Relaxed structures from a DFT study of these cases:
- interstitial O in RhSi (Pnma)
- off-center O on Si's site in RhSi (Pnma)
- off-center O on Rh's site in RhSi (Pnma)

They can include metastable forms and reference structures, such as a clean host or a free molecule. Learned potentials proposed many of the starting structures, and made any amorphous part.

A periodic cell (ORh95Si96), relaxed in r2SCAN:
192
Lattice="-11.0899 9.2842 0 11.0899 9.2842 0 0 -9.2842 -12.7443" pbc="T T T"
Si 1.751 -7 -12.392
Si -3.779 -3.866 -12.37
Si 1.751 -3.879 -12.353
Si -9.35 -0.79 -12.409
Si -3.779 -0.776 -12.37
Si 1.751 -0.763 -12.353
Si 7.284 -0.777 -12.376
Si -3.793 2.324 -12.386
Si 7.297 2.318 -12.386
Si 1.751 2.358 -12.392
Si -3.806 5.419 -12.376
Si 1.74 5.433 -12.409
Rh 0.014 -5.467 -11.467
Rh 5.545 -2.321 -11.452
Rh 0.014 0.825 -11.467
Rh 0.009 3.901 -11.466
Rh 0.002 6.963 -11.468
Rh 0.009 10.026 -11.466
Rh -5.525 -2.321 -11.445
Rh 0.009 -2.321 -11.432
Rh -5.527 0.758 -11.447
Rh 5.551 0.806 -11.442
Rh -5.539 3.836 -11.442
Rh 5.562 3.884 -11.447
Rh 2.785 -5.463 -10.854
Rh -8.302 0.735 -10.858
Rh 2.785 0.821 -10.854
Rh 8.325 0.764 -10.857
Rh -2.765 3.878 -10.857
Rh 2.788 3.907 -10.858
Rh -2.773 6.963 -10.852
Rh 2.787 6.963 -10.855
Rh -2.756 -5.43 -10.845
Rh -2.751 -2.321 -10.831
Rh 2.774 -2.321 -10.832
Rh -2.756 0.788 -10.845
Si -0.991 -3.898 -9.936
Si -6.552 -0.787 -9.909
Si 4.519 -0.76 -9.933
Si -0.991 -0.744 -9.936
Si -6.561 2.295 -9.914
Si 4.529 2.347 -9.914
Si 10.064 2.289 -9.927
Si -1.026 2.353 -9.927
Si -6.571 5.402 -9.933
Si -1.029 5.429 -9.924
Si 4.538 5.429 -9.909
Si -1.029 8.497 -9.924
Si 1.037 -5.494 -9.229
Si -4.504 -2.321 -9.17
Si -4.518 0.769 -9.186
Si 6.555 0.778 -9.194
Si 1.037 0.852 -9.229
Si -4.535 3.864 -9.194
Si 1.026 3.904 -9.211
Si 6.572 3.873 -9.186
Si -4.54 6.963 -9.197
Si 1.024 6.963 -9.207
Si 1.026 10.022 -9.211
Si 1.014 -2.321 -9.138
Rh 2.771 -0.732 -8.276
Rh -8.322 2.276 -8.267
Rh -2.786 2.346 -8.266
Rh 8.304 2.296 -8.266
Rh 2.768 2.366 -8.267
Rh -8.319 5.374 -8.276
Rh -2.786 5.423 -8.268
Rh 2.771 5.427 -8.264
Rh -2.786 8.503 -8.268
Rh 2.771 8.499 -8.264
Rh -2.747 -0.752 -8.246
Rh 8.343 5.395 -8.246
Rh 0.036 -4.021 -7.683
Rh 5.534 -0.769 -7.669
Rh 0.036 -0.621 -7.683
Rh -5.554 2.304 -7.651
Rh 5.536 2.338 -7.651
Rh -0.007 2.392 -7.668
Rh -5.556 5.411 -7.669
Rh -0.009 5.434 -7.661
Rh -0.009 8.493 -7.661
Rh -0.007 11.535 -7.668
Rh -5.541 -0.784 -7.628
Rh 5.549 5.426 -7.628
Si -1.464 -2.321 -7.006
Si -7.305 6.963 -6.767
Si -1.744 0.816 -6.728
Si 3.796 0.795 -6.741
Si -7.294 3.847 -6.741
Si 9.346 3.826 -6.728
Si -1.752 3.892 -6.728
Si 3.8 3.887 -6.715
Si -1.754 6.963 -6.729
Si 3.779 6.963 -6.715
Si -1.752 10.035 -6.728
Si 3.8 10.039 -6.715
Si 1.78 -0.757 -6.017
Si -3.731 -0.735 -6.017
Si 1.751 2.331 -6.005
Si 7.296 2.289 -6.002
Si -3.794 2.353 -6.002
Si -9.31 5.399 -6.017
Si -3.802 5.427 -6.011
Si 1.749 5.418 -5.996
Si 7.359 5.378 -6.017
Si -3.802 8.5 -6.011
Si 1.749 8.508 -5.996
Si 1.751 11.595 -6.005
O 7.589 6.963 -5.375
Rh 0.013 -2.321 -5.15
Rh 0.013 0.777 -5.091
Rh -5.533 3.872 -5.082
Rh 0.014 3.879 -5.074
Rh 5.571 3.894 -5.068
Rh -5.535 6.963 -5.091
Rh 0.006 6.963 -5.067
Rh 0.014 10.047 -5.074
Rh 5.571 10.032 -5.068
Rh -5.533 10.054 -5.082
Rh 0.013 13.149 -5.091
Rh 5.481 6.963 -4.97
Rh -2.761 0.81 -4.483
Rh 2.787 0.781 -4.479
Rh 8.329 3.832 -4.483
Rh -8.303 3.862 -4.479
Rh -2.758 3.899 -4.472
Rh 2.786 3.869 -4.463
Rh -8.299 6.963 -4.493
Rh -2.761 6.963 -4.472
Rh 2.763 6.963 -4.465
Rh -2.758 10.027 -4.472
Rh 2.786 10.057 -4.463
Si -1.107 -0.83 -3.642
Si -1.013 2.321 -3.554
Si 4.529 2.32 -3.551
Si -6.565 5.42 -3.554
Si -6.565 8.506 -3.554
Si -1.013 11.605 -3.554
Si 4.529 11.607 -3.551
Si -1.107 14.757 -3.642
Si -1.014 5.419 -3.53
Si 4.512 5.395 -3.508
Si -1.014 8.507 -3.53
Si 4.512 8.532 -3.508
Si -10.094 6.963 -2.875
Si 0.996 0.738 -2.847
Si -4.522 3.872 -2.822
Si 1.015 3.855 -2.807
Si 6.563 3.877 -2.825
Si -4.524 6.963 -2.825
Si 1.014 6.963 -2.795
Si 6.563 10.05 -2.825
Si -4.522 10.054 -2.822
Si 1.015 10.071 -2.807
Si 0.996 13.188 -2.847
Si 6.501 6.963 -2.71
Rh 8.272 8.496 -1.957
Rh -2.817 14.715 -1.957
Rh -2.786 2.302 -1.899
Rh 2.755 2.289 -1.899
Rh -2.783 5.415 -1.884
Rh 2.748 5.403 -1.878
Rh -8.337 8.496 -1.909
Rh -2.783 8.511 -1.884
Rh 2.748 8.523 -1.878
Rh -2.786 11.624 -1.899
Rh 2.755 11.637 -1.899
Rh 2.753 14.714 -1.909
Rh -0.034 -0.8 -1.318
Rh -0.017 2.278 -1.3
Rh -5.555 5.421 -1.287
Rh -0.014 5.404 -1.271
Rh -5.555 8.506 -1.287
Rh -0.014 8.523 -1.271
Rh -5.559 11.589 -1.292
Rh -0.017 11.648 -1.3
Rh 5.531 11.622 -1.292
Rh -0.034 14.727 -1.318
Rh 5.508 5.366 -1.24
Rh 5.508 8.561 -1.24
Si 3.774 3.838 -0.359
Si -1.754 3.853 -0.371
Si -7.29 6.963 -0.367
Si -1.745 6.963 -0.352
Si 3.773 6.963 -0.354
Si -7.293 10.037 -0.369
Si 9.334 10.034 -0.377
Si -1.754 10.073 -0.371
Si 3.774 10.089 -0.359
Si -1.756 13.177 -0.377
Si 3.797 13.173 -0.369
Si -1.783 16.247 -0.384

A periodic cell (ORh95Si96), relaxed in r2SCAN:
192
Lattice="-11.0899 9.2842 0 11.0899 9.2842 0 0 -9.2842 -12.7443" pbc="T T T"
Si 1.767 -6.98 -12.389
Si -3.787 -3.883 -12.358
Si 1.748 -3.874 -12.366
Si -9.321 -0.781 -12.386
Si -3.787 -0.759 -12.358
Si 1.748 -0.768 -12.366
Si 7.299 -0.791 -12.398
Si 1.767 2.338 -12.389
Si 7.29 2.289 -12.401
Si -3.8 2.353 -12.401
Si -3.791 5.433 -12.398
Si 1.768 5.423 -12.386
Rh 0.018 -5.467 -11.46
Rh 5.555 -2.321 -11.452
Rh -5.533 0.789 -11.458
Rh 0.018 0.825 -11.46
Rh 5.556 0.756 -11.458
Rh -5.534 3.887 -11.458
Rh 0.02 3.886 -11.454
Rh 5.557 3.853 -11.458
Rh 0.02 6.963 -11.465
Rh 0.02 10.04 -11.454
Rh -5.517 -2.321 -11.446
Rh 0.005 -2.321 -11.436
Rh -2.761 -5.492 -10.876
Rh 2.786 -5.432 -10.851
Rh 8.33 0.746 -10.862
Rh -8.295 0.758 -10.857
Rh 2.786 0.79 -10.851
Rh -2.761 0.85 -10.876
Rh -2.76 3.896 -10.862
Rh 2.795 3.884 -10.857
Rh -2.758 6.963 -10.853
Rh 2.803 6.963 -10.852
Rh -2.749 -2.321 -10.826
Rh 2.775 -2.321 -10.836
Si -1.005 -3.917 -9.962
Si -1.005 -0.725 -9.962
Si -6.526 -0.776 -9.91
Si 4.512 -0.776 -9.921
Si -6.565 2.329 -9.926
Si 4.525 2.313 -9.926
Si 10.069 2.289 -9.915
Si -1.021 2.353 -9.915
Si -6.578 5.418 -9.921
Si -1.017 5.426 -9.922
Si 4.564 5.418 -9.91
Si -1.017 8.5 -9.922
Si 1.026 -5.463 -9.205
Si 1.007 -2.321 -9.169
Si -4.542 0.811 -9.206
Si 1.026 0.821 -9.205
Si 6.557 0.754 -9.2
Si 6.548 3.831 -9.206
Si -4.533 3.888 -9.2
Si 1.035 3.895 -9.202
Si -4.535 6.963 -9.199
Si 1.039 6.963 -9.207
Si 1.035 10.032 -9.202
Si -4.462 -2.321 -9.148
Rh 2.753 -0.75 -8.268
Rh -2.758 -0.58 -8.342
Rh 8.303 2.249 -8.261
Rh -8.322 2.293 -8.269
Rh 2.768 2.349 -8.269
Rh -2.787 2.393 -8.261
Rh 8.332 5.222 -8.342
Rh -8.336 5.393 -8.268
Rh -2.787 5.427 -8.266
Rh 2.785 5.423 -8.273
Rh -2.787 8.499 -8.266
Rh 2.785 8.504 -8.273
Rh 0.004 -3.937 -7.653
Rh 5.521 -0.786 -7.659
Rh 0.004 -0.705 -7.653
Rh -5.556 2.339 -7.654
Rh 5.534 2.303 -7.654
Rh -0.006 2.375 -7.662
Rh -5.569 5.428 -7.659
Rh -0.004 5.437 -7.663
Rh -0.004 8.489 -7.663
Rh -0.006 11.551 -7.662
Rh -5.511 -0.773 -7.645
Rh 5.579 5.415 -7.645
Si -1.702 -2.321 -7.265
Si -1.756 0.819 -6.721
Si 3.784 0.785 -6.735
Si 9.334 3.823 -6.721
Si -7.306 3.857 -6.735
Si -1.749 3.9 -6.718
Si 3.821 3.883 -6.733
Si -7.343 6.963 -6.747
Si -1.759 6.963 -6.723
Si 3.822 6.963 -6.743
Si -1.749 10.026 -6.718
Si 3.821 10.044 -6.733
Si 1.74 -0.736 -5.997
Si -3.794 2.341 -5.999
Si 7.296 2.301 -5.999
Si 1.761 2.356 -6.008
Si -9.35 5.378 -5.997
Si -3.817 5.426 -6.003
Si 1.766 5.433 -6.018
Si -3.817 8.501 -6.003
Si 1.766 8.494 -6.018
Si 1.761 11.57 -6.008
Si -3.694 -0.879 -5.919
Si 7.396 5.521 -5.919
O 8.631 6.963 -5.694
Rh 0.015 0.826 -5.089
Rh -5.541 3.866 -5.08
Rh 0.017 3.908 -5.077
Rh 5.576 3.895 -5.073
Rh -5.586 6.963 -5.077
Rh 0.001 6.963 -5.072
Rh 5.594 6.963 -5.098
Rh 0.017 10.018 -5.077
Rh 5.576 10.031 -5.073
Rh -5.541 10.06 -5.08
Rh 0.015 13.101 -5.089
Rh -0.16 -2.321 -5.047
Rh -2.75 0.798 -4.492
Rh 2.781 0.802 -4.474
Rh -8.309 3.84 -4.474
Rh 8.34 3.844 -4.492
Rh -2.764 3.902 -4.467
Rh 2.793 3.9 -4.475
Rh -8.403 6.963 -4.499
Rh -2.786 6.963 -4.465
Rh 2.776 6.963 -4.473
Rh -2.764 10.024 -4.467
Rh 2.793 10.026 -4.475
Si 4.536 2.346 -3.56
Si -6.58 5.407 -3.553
Si 4.533 5.443 -3.55
Si -6.58 8.52 -3.553
Si 4.533 8.484 -3.55
Si 4.536 11.58 -3.56
Si -1.002 -0.7 -3.535
Si -1.012 2.358 -3.55
Si -1.027 5.43 -3.529
Si -1.027 8.496 -3.529
Si -1.012 11.568 -3.55
Si -1.002 14.626 -3.535
Si 6.637 6.963 -2.895
Si 1.026 0.79 -2.822
Si -4.531 3.858 -2.816
Si 1.028 3.883 -2.817
Si 6.574 3.904 -2.835
Si -10.138 6.963 -2.821
Si -4.547 6.963 -2.81
Si 1.017 6.963 -2.809
Si 1.028 10.043 -2.817
Si 6.574 10.022 -2.835
Si -4.531 10.069 -2.816
Si 1.026 13.136 -2.822
Rh -2.782 2.294 -1.907
Rh 2.767 2.333 -1.901
Rh -2.789 5.414 -1.88
Rh 2.76 5.428 -1.891
Rh -8.337 8.498 -1.911
Rh -2.789 8.512 -1.88
Rh 2.76 8.498 -1.891
Rh 8.311 8.497 -1.949
Rh -2.782 11.632 -1.907
Rh 2.767 11.593 -1.901
Rh -2.779 14.714 -1.949
Rh 2.753 14.713 -1.911
Rh -0.01 -0.752 -1.28
Rh -0.008 2.33 -1.293
Rh -5.558 5.403 -1.285
Rh -0.015 5.415 -1.274
Rh 5.538 5.447 -1.295
Rh -5.558 8.523 -1.285
Rh -0.015 8.512 -1.274
Rh 5.538 8.479 -1.295
Rh -5.555 11.638 -1.3
Rh -0.008 11.596 -1.293
Rh 5.535 11.573 -1.3
Rh -0.01 14.678 -1.28
Si -1.76 3.855 -0.369
Si 3.794 3.883 -0.369
Si -7.283 6.963 -0.367
Si -1.76 6.963 -0.353
Si 3.788 6.963 -0.35
Si 3.794 10.043 -0.369
Si -7.293 10.057 -0.381
Si -1.76 10.072 -0.369
Si 9.351 10.055 -0.366
Si -1.739 13.156 -0.366
Si 3.797 13.153 -0.381
Si -1.749 16.247 -0.381
